Relaxed point defects in Cs8As21Sb3Mg32 (P4mm)

Each is one defect in a periodic cell, named by the atoms that it adds and removes. Nearby atoms may have rearranged, and its site needn't be the most stable one. Unless it was free, the lattice is the bulk crystal's, which may come from another functional.

One Mg vacancy (As21Cs8Mg31Sb3, charge -1, atomic moments summing to 0.4 μB), relaxed in r2SCAN:
63
Lattice="0 0 10.9305 12.7474 0 0 0 12.7474 0" pbc="T T T"
Sb 6.39 0.037 2.241
Sb 0.038 6.389 2.241
As 3.162 3.161 2.271
Sb 6.263 6.263 2.26
As 9.607 3.16 2.47
As 9.522 9.521 2.475
As 3.161 9.606 2.47
As 12.727 12.726 2.457
Mg 1.628 1.627 3.685
Mg 4.812 1.892 3.737
Mg 1.893 4.811 3.736
Mg 11.191 1.582 3.796
Mg 7.968 4.671 3.828
Mg 11.187 4.73 3.801
Mg 4.672 7.967 3.828
Mg 11.114 7.973 3.815
Mg 7.974 11.113 3.815
Mg 11.138 11.137 3.789
Mg 1.583 11.19 3.796
Mg 4.731 11.186 3.801
Mg 8.048 1.592 3.852
Mg 1.594 8.047 3.852
Mg 7.952 7.951 3.859
As 3.189 0.027 5.455
As 6.488 3.11 5.52
As 0.028 3.188 5.455
As 9.554 6.354 5.484
As 3.111 6.487 5.52
As 6.355 9.552 5.484
As 12.709 9.583 5.492
As 9.585 12.707 5.492
Mg 4.782 4.781 6.902
Mg 1.609 1.608 7.116
Mg 4.815 1.591 7.114
Mg 11.179 1.596 7.141
Mg 1.592 4.814 7.113
Mg 11.162 4.757 7.149
Mg 1.597 11.178 7.141
Mg 4.758 11.161 7.15
Mg 7.983 1.567 7.168
Mg 7.966 4.735 7.165
Mg 7.942 7.94 7.172
Mg 1.568 7.982 7.168
Mg 4.736 7.965 7.165
Mg 11.132 7.954 7.163
Mg 7.955 11.13 7.164
Mg 11.147 11.146 7.174
As 3.219 3.218 8.38
As 6.33 6.329 8.421
As 0.007 0.006 8.472
As 9.588 3.164 8.496
As 12.719 6.365 8.478
As 9.542 9.54 8.492
As 3.165 9.586 8.496
As 6.366 12.717 8.479
Cs 6.305 3.155 10.8
Cs 3.157 6.301 10.8
Cs 3.129 0.034 10.91
Cs 9.626 0.028 10.909
Cs 0.033 3.128 10.91
Cs 9.583 6.314 10.858
Cs 0.032 9.624 10.908
Cs 6.314 9.581 10.859
